Relaxed structures from a DFT study of B on C's site at the Si core of the basal 30° Shockley partial in SiC (P63mc)

They can include metastable forms and reference structures, such as a clean host or a free molecule. Learned potentials proposed many of the starting structures, and made any amorphous part.

The defect in the dipole's cell (BC447Si448, charge -1), relaxed in r2SCAN:
896
Lattice="19.1785 -20.1684 -0.681 18.2296 20.1684 0.7312 0 0 12.3107" pbc="T T T"
Si 11.868 0.265 0.046
Si 20.815 -2.198 0.134
C 15.394 -0.329 0.087
C 17.27 -17.955 0.188
Si 20.833 -17.332 0.194
C 20.887 -15.441 0.247
C 20.894 -5.353 0.242
Si 19.104 -4.728 0.229
C 19.048 -2.833 0.159
C 24.444 -2.79 0.182
Si 15.491 -2.218 0.193
Si 26.239 -2.126 0.208
C 15.554 -15.431 0.283
Si 19.111 -14.808 0.258
C 19.14 -12.912 0.289
C 24.501 -12.927 0.312
Si 15.585 -12.286 0.324
Si 20.924 -12.289 0.29
C 15.593 -10.4 0.324
C 20.931 -10.398 0.301
Si 17.369 -9.77 0.301
Si 22.713 -9.763 0.322
C 17.361 -7.877 0.283
C 22.704 -7.863 0.315
Si 15.582 -7.259 0.298
Si 20.918 -7.243 0.283
C 15.561 -5.374 0.271
C 26.278 -5.313 0.349
Si 13.781 -4.755 0.311
Si 24.479 -4.691 0.275
C 13.741 -2.861 0.276
Si 10.248 -2.317 0.337
C 13.807 -12.898 0.364
C 10.256 -10.386 0.428
C 26.287 -10.406 0.381
Si 12.036 -9.773 0.376
Si 28.07 -9.769 0.447
C 12.032 -7.89 0.356
Si 10.252 -7.284 0.417
Si 26.283 -7.216 0.385
C 10.248 -5.412 0.421
C 28.065 -7.861 0.472
Si 8.478 -4.784 0.495
Si 29.892 -4.71 0.538
C 8.485 -2.905 0.535
C 31.674 -5.359 0.593
C 29.938 -2.834 0.594
Si 4.996 -2.221 0.649
Si 8.666 0.248 0.591
C 3.219 -2.844 0.664
Si 31.739 -2.183 0.691
C 5.073 -0.327 0.747
C 31.883 -0.292 0.834
Si 3.323 0.313 0.776
Si 35.421 0.321 0.833
Si 30.111 0.359 0.903
C 3.425 2.203 0.872
Si 7.049 2.788 0.936
C 8.847 2.115 0.988
C 30.22 2.268 1.015
Si 33.736 2.845 0.959
C 7.089 4.685 0.994
Si 5.302 5.338 0.963
Si 7.111 7.86 1.038
Si 10.697 5.297 1.121
Si 32.018 5.378 1.068
C 10.689 7.21 1.122
Si 28.479 2.92 1.166
C 28.486 4.806 1.171
Si 26.714 5.415 1.246
C 26.709 7.298 1.233
Si 12.472 7.853 1.204
Si 28.487 7.908 1.174
C 12.464 9.751 1.214
Si 24.925 10.4 1.228
C 24.927 12.283 1.223
Si 12.472 12.921 1.246
C 24.996 2.264 1.319
C 12.497 4.683 1.258
C 23.179 4.756 1.324
Si 16.077 5.35 1.328
Si 21.404 5.373 1.343
C 16.052 7.245 1.283
C 21.382 7.266 1.31
Si 17.827 7.876 1.304
Si 23.153 7.898 1.284
C 17.817 9.765 1.291
C 23.148 9.779 1.265
Si 14.248 10.389 1.26
Si 19.596 10.4 1.292
C 14.254 12.287 1.28
C 19.602 12.293 1.299
Si 17.826 12.916 1.307
Si 23.157 12.909 1.269
C 17.852 14.805 1.337
C 23.173 14.793 1.3
Si 16.078 15.44 1.336
Si 21.408 15.432 1.336
Si 25.111 0.368 1.43
C 14.34 2.19 1.423
C 19.705 2.217 1.431
Si 12.524 2.786 1.354
Si 17.918 2.837 1.428
Si 23.225 2.865 1.373
C 17.864 4.726 1.359
C 16.132 17.334 1.396
Si 17.919 17.965 1.414
C 23.354 -0.288 1.508
Si 19.805 0.321 1.537
C 18.005 19.86 1.491
C 18.056 -0.321 1.577
Si 14.452 0.299 1.6
C 19.93 -17.958 1.718
Si 18.163 -17.329 1.737
C 16.392 -2.845 1.732
C 21.73 -2.819 1.692
Si 18.149 -2.209 1.686
Si 23.506 -2.173 1.685
C 12.662 -0.351 1.694
C 18.215 -15.438 1.792
Si 16.444 -14.805 1.823
Si 21.791 -14.814 1.795
C 21.818 -12.916 1.827
Si 18.25 -12.289 1.833
Si 23.605 -12.293 1.849
C 18.259 -10.4 1.839
Si 20.038 -9.767 1.837
C 14.694 -7.878 1.846
C 20.029 -7.871 1.823
Si 18.247 -7.251 1.816
C 18.224 -5.363 1.78
C 23.58 -5.336 1.814
Si 16.441 -4.738 1.792
Si 21.784 -4.715 1.773
C 27.175 -2.768 1.81
Si 12.827 -2.233 1.807
C 16.471 -12.91 1.854
Si 12.924 -12.273 1.913
C 12.927 -10.393 1.906
C 23.609 -10.397 1.867
Si 14.702 -9.769 1.866
Si 25.393 -9.76 1.911
C 25.386 -7.851 1.917
Si 12.913 -7.265 1.883
Si 23.598 -7.23 1.857
C 12.893 -5.377 1.867
Si 11.113 -4.757 1.943
Si 27.179 -4.668 1.899
Si 9.363 -9.773 1.976
C 9.361 -7.896 1.962
Si 7.588 -7.275 2.022
Si 28.963 -7.227 2.03
C 7.596 -5.399 2.045
C 28.971 -5.332 2.046
C 11.066 -2.831 1.95
Si 5.837 -4.749 2.104
Si 7.664 -2.258 2.116
Si 29.015 -2.176 2.127
Si 32.578 -4.722 2.155
C 5.875 -2.855 2.162
C 32.634 -2.828 2.221
Si 2.345 -2.208 2.214
C 7.826 -0.367 2.194
Si 34.427 -2.198 2.262
C 2.419 -0.313 2.292
Si 0.664 0.319 2.314
Si 6.024 0.288 2.276
B 29.134 -0.268 2.415
C 34.53 -0.304 2.36
Si 32.765 0.327 2.39
C 6.125 2.175 2.443
Si 4.342 2.82 2.428
C 32.849 2.223 2.494
C 4.394 4.713 2.486
Si 9.78 2.727 2.619
Si 31.092 2.866 2.561
C 9.791 4.645 2.624
C 31.129 4.761 2.614
Si 8 5.309 2.558
C 8.007 7.22 2.583
C 27.575 2.406 2.721
Si 29.371 5.422 2.689
C 29.377 7.302 2.702
Si 9.792 7.849 2.651
C 9.786 9.752 2.677
Si 11.569 10.391 2.743
Si 25.834 2.94 2.831
C 25.813 4.812 2.804
Si 13.395 5.329 2.799
Si 24.048 5.406 2.847
C 13.375 7.23 2.759
C 24.038 7.29 2.822
Si 15.154 7.866 2.81
Si 20.493 7.885 2.846
Si 25.816 7.904 2.778
C 15.144 9.757 2.805
C 20.485 9.772 2.83
C 25.814 9.78 2.759
Si 16.925 10.395 2.828
Si 22.261 10.403 2.81
C 11.569 12.294 2.769
C 16.932 12.291 2.841
C 22.266 12.292 2.811
Si 15.151 12.916 2.828
Si 20.494 12.916 2.838
C 11.606 2.136 2.896
C 22.358 2.231 2.934
C 15.19 4.713 2.867
C 20.527 4.737 2.895
Si 18.746 5.361 2.891
C 18.72 7.256 2.85
C 15.178 14.807 2.859
C 20.515 14.802 2.869
Si 18.746 15.437 2.886
C 18.793 17.331 2.943
C 25.907 -0.282 2.984
Si 22.457 0.335 3.042
C 17.036 2.206 2.976
Si 15.239 2.824 2.95
Si 20.579 2.847 2.955
C 15.402 -0.333 3.132
C 20.703 -0.31 3.092
Si 17.148 0.311 3.09
Si 27.555 0.57 3.067
C 19.049 -2.832 3.239
Si 20.817 -2.198 3.213
C 17.27 -17.955 3.268
Si 20.834 -17.332 3.269
C 20.888 -15.441 3.324
Si 19.112 -14.808 3.335
C 15.562 -5.374 3.346
C 20.895 -5.353 3.319
Si 19.105 -4.727 3.307
C 13.741 -2.866 3.332
C 24.427 -2.801 3.263
Si 15.491 -2.222 3.258
Si 26.211 -2.13 3.264
Si 11.791 0.255 3.295
C 15.553 -15.431 3.362
C 13.806 -12.898 3.443
C 19.141 -12.912 3.367
C 24.498 -12.924 3.39
Si 15.584 -12.286 3.4
Si 20.924 -12.289 3.367
C 15.592 -10.4 3.399
C 20.931 -10.397 3.378
Si 17.369 -9.77 3.378
Si 22.713 -9.762 3.399
C 12.032 -7.89 3.433
C 17.361 -7.877 3.36
C 22.705 -7.862 3.393
Si 15.582 -7.26 3.375
Si 20.918 -7.243 3.36
C 26.276 -5.308 3.436
Si 13.782 -4.757 3.384
Si 24.473 -4.694 3.354
C 10.256 -10.387 3.506
C 26.286 -10.406 3.46
Si 12.036 -9.773 3.452
Si 28.07 -9.769 3.526
Si 10.252 -7.286 3.486
Si 26.283 -7.213 3.468
C 10.247 -5.414 3.492
C 28.065 -7.861 3.551
Si 8.475 -4.79 3.584
Si 29.896 -4.706 3.621
C 8.473 -2.916 3.645
Si 10.228 -2.316 3.597
C 31.676 -5.361 3.67
C 3.219 -2.843 3.735
C 29.947 -2.833 3.684
Si 4.998 -2.221 3.718
Si 31.742 -2.185 3.764
C 5.082 -0.326 3.79
Si 3.328 0.312 3.832
Si 8.593 0.263 3.84
C 31.895 -0.293 3.926
Si 35.418 0.321 3.914
C 3.428 2.203 3.946
Si 30.136 0.36 3.979
Si 7.035 2.803 4.021
Si 33.735 2.845 4.037
Si 5.298 5.343 4.041
C 8.811 2.139 4.084
C 30.209 2.271 4.115
C 7.081 4.695 4.074
Si 32.016 5.378 4.147
Si 7.11 7.86 4.116
C 10.217 -0.506 4.159
Si 28.479 2.978 4.229
C 28.49 4.839 4.248
Si 10.699 5.297 4.195
C 10.69 7.21 4.198
C 12.502 4.688 4.329
Si 26.71 5.424 4.321
C 26.707 7.304 4.312
Si 12.472 7.852 4.282
Si 28.488 7.906 4.253
C 12.464 9.751 4.292
C 23.148 9.779 4.344
Si 14.248 10.389 4.338
Si 24.926 10.401 4.305
C 24.928 12.284 4.3
Si 12.473 12.92 4.322
Si 23.157 12.91 4.345
C 24.992 2.258 4.402
Si 12.537 2.796 4.425
C 17.863 4.725 4.437
C 23.179 4.757 4.403
Si 16.076 5.348 4.406
Si 21.404 5.374 4.422
C 16.051 7.245 4.361
C 21.382 7.267 4.388
Si 17.827 7.876 4.382
Si 23.153 7.899 4.363
C 17.817 9.765 4.369
Si 19.595 10.4 4.37
C 14.254 12.287 4.357
C 19.602 12.293 4.377
Si 17.826 12.916 4.385
C 17.851 14.805 4.416
C 23.173 14.793 4.373
Si 16.078 15.44 4.414
Si 21.408 15.432 4.411
Si 25.067 0.353 4.522
C 14.356 2.191 4.495
C 19.702 2.216 4.508
Si 17.915 2.835 4.506
Si 23.223 2.866 4.454
C 16.131 17.335 4.475
Si 17.918 17.965 4.493
C 23.331 -0.295 4.613
Si 19.798 0.32 4.615
C 18.003 19.86 4.574
C 18.04 -0.319 4.655
Si 14.536 0.298 4.663
C 19.935 -17.959 4.795
Si 18.166 -17.329 4.814
C 16.381 -2.841 4.811
C 21.727 -2.822 4.773
Si 18.143 -2.208 4.764
Si 23.501 -2.178 4.766
C 12.846 -0.366 4.751
C 18.217 -15.437 4.869
Si 16.445 -14.804 4.9
Si 21.788 -14.811 4.874
C 16.471 -12.909 4.931
C 21.817 -12.913 4.905
Si 18.251 -12.288 4.911
Si 23.605 -12.293 4.927
C 18.259 -10.399 4.916
C 23.609 -10.397 4.945
Si 14.707 -9.775 4.944
Si 20.038 -9.767 4.914
C 14.705 -7.891 4.924
C 20.029 -7.87 4.901
Si 18.246 -7.251 4.893
Si 23.597 -7.229 4.937
C 12.927 -5.417 4.944
C 18.221 -5.362 4.857
C 23.579 -5.335 4.896
Si 16.436 -4.736 4.87
Si 21.782 -4.716 4.852
C 27.203 -2.719 4.888
Si 12.873 -2.26 4.881
Si 12.924 -12.272 4.993
C 12.928 -10.392 4.984
Si 25.393 -9.76 4.989
C 9.364 -7.888 5.04
C 25.385 -7.851 4.996
Si 12.929 -7.285 4.96
Si 11.153 -4.837 5.018
Si 27.19 -4.65 4.976
C 11.166 -3.007 5.02
Si 9.365 -9.769 5.053
Si 7.587 -7.277 5.101
Si 28.962 -7.225 5.109
C 7.589 -5.404 5.125
C 28.971 -5.327 5.126
Si 5.827 -4.755 5.183
Si 32.578 -4.72 5.232
C 5.842 -2.869 5.242
Si 7.6 -2.251 5.198
Si 29.054 -2.144 5.201
C 32.633 -2.826 5.301
Si 2.353 -2.208 5.291
Si 34.427 -2.198 5.341
C 7.614 -0.357 5.295
C 2.439 -0.312 5.367
C 34.527 -0.304 5.445
Si 0.675 0.318 5.39
Si 5.928 0.304 5.367
Si 27.624 0.558 5.427
C 29.266 -0.281 5.543
Si 32.763 0.329 5.476
C 6.1 2.189 5.523
Si 4.332 2.832 5.508
C 32.847 2.224 5.574
Si 31.093 2.871 5.644
C 4.388 4.721 5.564
Si 8.002 5.31 5.635
Si 9.799 2.74 5.686
C 9.796 4.652 5.701
C 31.129 4.763 5.697
C 8.007 7.221 5.661
Si 9.792 7.848 5.729
C 27.617 2.38 5.796
Si 29.371 5.423 5.776
C 13.373 7.228 5.838
C 29.377 7.303 5.784
C 9.786 9.752 5.755
C 25.815 9.783 5.837
Si 11.568 10.392 5.821
C 11.568 12.297 5.847
C 10.243 -0.515 5.899
Si 25.852 2.92 5.909
C 15.189 4.713 5.948
C 25.825 4.796 5.88
Si 13.393 5.326 5.88
Si 24.054 5.399 5.925
C 18.72 7.256 5.928
C 24.042 7.286 5.9
Si 15.153 7.865 5.888
Si 20.493 7.885 5.924
Si 25.818 7.906 5.857
C 15.143 9.757 5.883
C 20.485 9.772 5.907
Si 16.924 10.395 5.906
Si 22.261 10.404 5.888
C 16.931 12.291 5.919
C 22.267 12.294 5.888
Si 15.151 12.916 5.906
Si 20.494 12.916 5.916
C 15.177 14.807 5.937
C 20.517 14.803 5.946
C 11.637 2.154 5.955
C 22.353 2.232 6.012
Si 15.236 2.823 6.031
Si 20.577 2.848 6.032
C 20.525 4.737 5.973
Si 18.745 5.361 5.968
Si 18.748 15.438 5.963
C 18.798 17.332 6.02
C 26.042 -0.245 6.078
Si 22.442 0.335 6.128
C 17.034 2.207 6.058
C 15.394 -0.329 6.243
C 20.694 -0.311 6.172
Si 11.868 0.265 6.202
Si 17.146 0.312 6.187
C 17.273 -17.954 6.344
Si 20.834 -17.332 6.348
C 19.047 -2.833 6.315
C 24.445 -2.787 6.339
Si 15.491 -2.218 6.349
Si 20.813 -2.198 6.29
C 15.555 -15.43 6.439
C 20.887 -15.441 6.402
Si 19.112 -14.808 6.413
C 19.141 -12.912 6.445
Si 20.924 -12.289 6.445
C 17.361 -7.877 6.439
Si 20.918 -7.243 6.438
C 15.561 -5.373 6.427
C 20.894 -5.353 6.397
Si 19.104 -4.728 6.384
Si 24.479 -4.687 6.431
C 13.741 -2.861 6.431
Si 26.236 -2.113 6.354
C 13.808 -12.896 6.521
C 24.501 -12.927 6.467
Si 15.585 -12.285 6.48
C 15.593 -10.4 6.48
C 20.931 -10.397 6.456
C 26.287 -10.406 6.537
Si 12.036 -9.772 6.531
Si 17.369 -9.77 6.456
Si 22.713 -9.762 6.477
C 12.032 -7.889 6.511
C 22.704 -7.862 6.471
Si 15.582 -7.259 6.453
Si 26.284 -7.21 6.543
C 26.28 -5.3 6.508
Si 13.781 -4.755 6.467
Si 10.248 -2.317 6.492
C 10.256 -10.386 6.584
Si 28.069 -9.769 6.603
C 28.064 -7.86 6.629
Si 10.252 -7.284 6.573
C 10.248 -5.412 6.577
C 31.67 -5.351 6.748
Si 8.478 -4.784 6.651
Si 29.889 -4.695 6.696
C 8.485 -2.905 6.69
Si 8.666 0.248 6.746
C 3.219 -2.844 6.819
C 29.933 -2.8 6.762
Si 4.996 -2.221 6.804
Si 31.744 -2.184 6.845
C 5.073 -0.327 6.902
Si 3.324 0.313 6.931
C 31.86 -0.29 7.007
Si 35.426 0.322 6.988
C 3.425 2.203 7.027
Si 30.094 0.356 7.077
C 8.847 2.115 7.143
Si 7.049 2.788 7.092
Si 33.74 2.848 7.113
C 7.089 4.685 7.149
Si 5.302 5.338 7.118
C 30.207 2.248 7.189
Si 32.02 5.381 7.225
Si 7.111 7.86 7.194
Si 28.475 2.93 7.314
C 28.487 4.81 7.328
Si 10.697 5.297 7.276
C 10.689 7.21 7.277
Si 28.487 7.908 7.33
C 12.497 4.683 7.413
Si 26.713 5.416 7.4
C 16.052 7.246 7.438
C 26.709 7.298 7.389
Si 12.472 7.853 7.36
Si 23.153 7.897 7.44
C 12.464 9.752 7.369
C 17.817 9.765 7.447
C 23.148 9.778 7.421
Si 14.247 10.39 7.415
Si 19.596 10.4 7.447
Si 24.926 10.4 7.384
C 14.252 12.29 7.435
C 24.927 12.283 7.379
Si 12.469 12.925 7.4
Si 23.157 12.91 7.425
C 24.995 2.263 7.475
Si 12.524 2.786 7.509
Si 23.224 2.865 7.529
C 17.864 4.727 7.515
C 23.18 4.756 7.48
Si 16.077 5.35 7.483
Si 21.405 5.373 7.499
C 21.383 7.266 7.465
Si 17.827 7.876 7.46
C 19.603 12.293 7.454
Si 17.826 12.916 7.462
C 17.852 14.805 7.492
C 23.173 14.793 7.455
Si 16.079 15.44 7.49
Si 21.408 15.432 7.491
Si 25.111 0.368 7.582
C 14.34 2.19 7.578
C 19.704 2.217 7.587
Si 17.918 2.837 7.584
C 16.134 17.334 7.551
Si 17.921 17.965 7.569
C 18.008 19.86 7.647
C 18.055 -0.321 7.733
C 23.356 -0.288 7.67
Si 19.803 0.321 7.694
C 21.73 -2.819 7.848
Si 18.149 -2.209 7.842
Si 23.505 -2.172 7.839
C 12.662 -0.351 7.849
Si 14.452 0.299 7.756
C 19.932 -17.958 7.873
Si 18.166 -17.328 7.892
C 18.217 -15.437 7.947
C 18.224 -5.363 7.935
Si 16.441 -4.738 7.948
Si 21.783 -4.715 7.928
C 16.392 -2.845 7.888
Si 16.447 -14.803 7.978
Si 21.791 -14.814 7.951
C 16.472 -12.909 8.009
C 21.818 -12.915 7.982
Si 18.251 -12.288 7.989
Si 23.605 -12.293 8.004
C 18.26 -10.4 7.994
C 23.609 -10.397 8.022
Si 14.702 -9.769 8.022
Si 20.038 -9.766 7.992
C 14.694 -7.878 8.002
C 20.029 -7.871 7.979
Si 12.912 -7.265 8.038
Si 18.247 -7.251 7.971
Si 23.597 -7.229 8.012
C 12.893 -5.377 8.022
C 23.58 -5.335 7.969
C 27.195 -2.73 7.972
Si 12.827 -2.233 7.963
Si 12.925 -12.271 8.069
C 12.927 -10.392 8.062
Si 9.363 -9.773 8.131
Si 25.393 -9.759 8.066
C 9.361 -7.896 8.118
C 25.386 -7.849 8.071
Si 11.113 -4.757 8.099
Si 27.187 -4.655 8.055
C 11.066 -2.831 8.106
Si 7.588 -7.275 8.178
Si 28.963 -7.224 8.185
C 7.596 -5.399 8.2
C 28.971 -5.323 8.201
Si 5.837 -4.749 8.26
Si 32.58 -4.721 8.309
C 5.875 -2.855 8.318
Si 7.664 -2.258 8.272
Si 29.023 -2.141 8.291
C 7.826 -0.367 8.35
C 32.638 -2.828 8.375
Si 2.346 -2.208 8.369
Si 34.432 -2.199 8.416
C 2.421 -0.313 8.447
Si 6.024 0.288 8.431
C 34.534 -0.304 8.513
Si 0.667 0.32 8.469
Si 32.776 0.332 8.541
C 29.161 -0.257 8.586
C 6.125 2.175 8.598
C 32.852 2.225 8.648
Si 4.343 2.82 8.583
C 4.394 4.713 8.641
Si 31.097 2.867 8.716
Si 8 5.309 8.713
C 8.007 7.22 8.738
Si 9.78 2.727 8.774
C 9.79 4.645 8.779
C 31.13 4.759 8.769
Si 29.373 5.423 8.846
Si 9.792 7.849 8.806
C 9.786 9.753 8.832
C 27.591 2.375 8.864
C 13.375 7.23 8.914
C 29.378 7.302 8.858
Si 25.818 7.903 8.934
C 25.814 9.779 8.915
Si 11.568 10.393 8.898
C 11.568 12.298 8.924
Si 25.839 2.927 8.984
C 15.19 4.713 9.023
C 25.822 4.8 8.959
Si 13.395 5.329 8.954
Si 18.746 5.361 9.046
Si 24.052 5.4 9.003
C 18.72 7.255 9.006
C 24.041 7.286 8.978
Si 15.154 7.866 8.965
Si 20.494 7.885 9.002
C 15.143 9.758 8.96
C 20.485 9.771 8.985
Si 16.924 10.395 8.983
Si 22.261 10.403 8.965
C 16.931 12.291 8.996
C 22.266 12.292 8.966
Si 15.151 12.916 8.983
Si 20.494 12.916 8.994
C 15.178 14.807 9.014
C 20.516 14.802 9.024
Si 18.747 15.437 9.041
C 25.946 -0.285 9.129
C 11.606 2.136 9.051
C 17.036 2.206 9.132
C 22.358 2.231 9.09
Si 15.239 2.824 9.106
Si 20.579 2.847 9.111
C 20.527 4.737 9.051
C 18.795 17.331 9.099
C 20.704 -0.31 9.248
Si 17.148 0.311 9.245
Si 22.458 0.335 9.198
Si 27.592 0.553 9.229
C 15.401 -0.333 9.287
C 17.273 -17.954 9.422
Si 20.835 -17.332 9.424
C 19.05 -2.832 9.394
C 24.43 -2.8 9.417
Si 15.491 -2.222 9.414
Si 20.817 -2.198 9.368
Si 26.211 -2.137 9.43
C 15.555 -15.429 9.516
C 20.888 -15.441 9.48
Si 19.113 -14.808 9.491
C 19.141 -12.912 9.522
C 24.498 -12.924 9.545
Si 20.925 -12.289 9.522
C 20.931 -10.397 9.534
Si 17.369 -9.77 9.533
C 17.361 -7.877 9.515
C 22.704 -7.862 9.548
Si 15.582 -7.259 9.531
Si 20.918 -7.243 9.515
C 15.562 -5.374 9.501
C 20.895 -5.353 9.475
Si 13.782 -4.757 9.539
Si 19.105 -4.727 9.463
Si 24.473 -4.695 9.509
C 13.741 -2.866 9.488
Si 11.791 0.255 9.45
C 13.808 -12.896 9.596
Si 15.585 -12.285 9.555
C 15.593 -10.4 9.554
C 26.287 -10.406 9.614
Si 12.036 -9.773 9.607
Si 22.713 -9.762 9.554
C 12.032 -7.89 9.589
Si 10.252 -7.285 9.641
Si 26.283 -7.211 9.621
C 10.247 -5.414 9.647
C 26.278 -5.302 9.587
C 10.256 -10.387 9.662
Si 28.069 -9.769 9.68
C 28.064 -7.86 9.705
Si 8.475 -4.79 9.739
C 31.672 -5.352 9.825
Si 29.892 -4.698 9.77
C 8.473 -2.916 9.801
C 29.94 -2.804 9.824
Si 10.228 -2.316 9.753
C 3.22 -2.843 9.891
Si 4.998 -2.221 9.874
Si 31.753 -2.19 9.917
C 5.083 -0.326 9.946
Si 3.328 0.312 9.988
Si 8.593 0.263 9.996
C 31.889 -0.296 10.059
Si 30.148 0.344 10.125
Si 35.423 0.322 10.067
C 3.428 2.203 10.102
C 8.811 2.139 10.24
Si 7.035 2.803 10.177
Si 33.74 2.848 10.192
C 7.081 4.695 10.229
Si 5.298 5.343 10.196
C 10.217 -0.506 10.314
C 30.208 2.248 10.254
Si 32.019 5.382 10.301
Si 7.11 7.86 10.271
Si 28.483 2.967 10.383
C 28.492 4.828 10.401
Si 10.699 5.297 10.351
C 10.69 7.21 10.353
Si 12.472 7.852 10.437
Si 28.488 7.906 10.408
C 12.464 9.751 10.447
C 12.502 4.688 10.484
Si 26.712 5.419 10.478
C 16.051 7.245 10.516
C 21.383 7.266 10.543
C 26.708 7.299 10.467
Si 17.827 7.876 10.537
Si 23.154 7.897 10.519
C 17.817 9.765 10.525
C 23.149 9.778 10.499
Si 14.248 10.39 10.493
Si 19.595 10.4 10.525
Si 24.926 10.4 10.461
C 14.252 12.29 10.512
C 19.602 12.293 10.532
C 24.928 12.283 10.455
Si 12.47 12.924 10.478
Si 17.826 12.916 10.54
Si 23.157 12.91 10.5
C 23.173 14.793 10.528
C 24.999 2.252 10.555
Si 12.537 2.796 10.58
Si 23.227 2.863 10.609
C 17.863 4.725 10.592
C 23.182 4.754 10.558
Si 16.076 5.348 10.561
Si 21.406 5.372 10.577
C 17.852 14.805 10.571
Si 16.078 15.44 10.569
Si 21.408 15.432 10.566
C 16.133 17.334 10.63
Si 17.92 17.965 10.648
Si 25.082 0.349 10.679
C 14.356 2.191 10.65
C 19.702 2.216 10.664
Si 17.915 2.835 10.661
C 18.006 19.86 10.727
C 18.04 -0.319 10.81
C 23.344 -0.297 10.762
Si 14.536 0.298 10.818
Si 19.798 0.32 10.77
C 21.729 -2.822 10.927
Si 18.143 -2.208 10.919
Si 23.503 -2.181 10.923
C 12.846 -0.366 10.906
C 19.935 -17.959 10.951
Si 18.166 -17.329 10.97
C 18.217 -15.438 11.025
Si 21.788 -14.811 11.029
Si 18.246 -7.251 11.048
C 18.221 -5.362 11.013
C 23.579 -5.336 11.049
Si 16.436 -4.736 11.026
Si 21.783 -4.717 11.007
C 16.382 -2.841 10.966
C 27.206 -2.725 11.046
Si 12.873 -2.26 11.036
Si 16.445 -14.804 11.056
C 16.471 -12.909 11.087
C 21.816 -12.914 11.06
Si 12.924 -12.273 11.147
Si 18.251 -12.288 11.066
Si 23.605 -12.294 11.082
C 12.928 -10.393 11.139
C 18.259 -10.4 11.072
C 23.608 -10.398 11.1
Si 14.706 -9.775 11.099
Si 20.038 -9.767 11.07
Si 25.392 -9.761 11.143
C 14.705 -7.891 11.079
C 20.029 -7.87 11.056
C 25.385 -7.853 11.148
Si 12.929 -7.285 11.116
Si 23.597 -7.23 11.091
C 12.927 -5.417 11.099
Si 27.19 -4.656 11.133
Si 9.365 -9.77 11.209
C 9.364 -7.888 11.196
Si 11.153 -4.837 11.173
C 11.166 -3.007 11.175
Si 7.587 -7.277 11.256
Si 28.963 -7.227 11.261
C 7.589 -5.404 11.28
C 28.972 -5.328 11.274
Si 5.827 -4.755 11.338
Si 32.578 -4.721 11.389
C 5.842 -2.869 11.397
Si 7.6 -2.251 11.353
Si 2.353 -2.208 11.447
Si 29.06 -2.159 11.37
C 32.632 -2.826 11.455
Si 34.428 -2.199 11.495
C 7.614 -0.357 11.45
C 2.439 -0.312 11.523
Si 0.675 0.318 11.546
Si 5.928 0.304 11.523
C 29.294 -0.297 11.645
C 34.529 -0.304 11.59
Si 32.768 0.33 11.627
Si 27.65 0.54 11.598
C 6.1 2.189 11.679
C 32.85 2.225 11.723
Si 4.332 2.832 11.663
C 4.388 4.721 11.719
Si 9.799 2.74 11.841
Si 31.096 2.873 11.796
C 31.131 4.764 11.841
Si 8.002 5.31 11.79
C 8.007 7.221 11.816
C 27.624 2.364 11.948
C 9.796 4.652 11.856
Si 29.371 5.419 11.932
C 29.377 7.3 11.938
Si 9.792 7.848 11.884
C 9.786 9.752 11.909
C 25.828 4.791 12.035
Si 13.393 5.326 12.035
C 13.373 7.228 11.993
Si 15.153 7.865 12.043
Si 25.819 7.905 12.012
C 15.143 9.757 12.038
C 25.815 9.781 11.992
Si 11.569 10.392 11.976
Si 22.261 10.404 12.042
C 11.569 12.297 12.002
C 22.267 12.294 12.043
C 10.243 -0.515 12.054
C 11.637 2.154 12.111
Si 25.857 2.913 12.066
C 15.189 4.713 12.103
C 20.526 4.737 12.127
Si 18.746 5.361 12.123
Si 24.057 5.396 12.081
C 18.72 7.256 12.083
C 24.043 7.284 12.056
Si 20.493 7.885 12.079
C 20.485 9.772 12.062
Si 16.924 10.395 12.061
C 16.931 12.291 12.074
Si 15.151 12.916 12.062
Si 20.494 12.916 12.071
C 15.177 14.807 12.092
C 20.517 14.803 12.102
Si 18.748 15.438 12.119
C 26.057 -0.252 12.231
C 17.034 2.207 12.214
C 22.354 2.231 12.166
Si 15.236 2.823 12.186
Si 20.578 2.847 12.187
C 18.798 17.332 12.176
C 20.696 -0.311 12.323
Si 17.146 0.312 12.342
Si 22.446 0.334 12.28
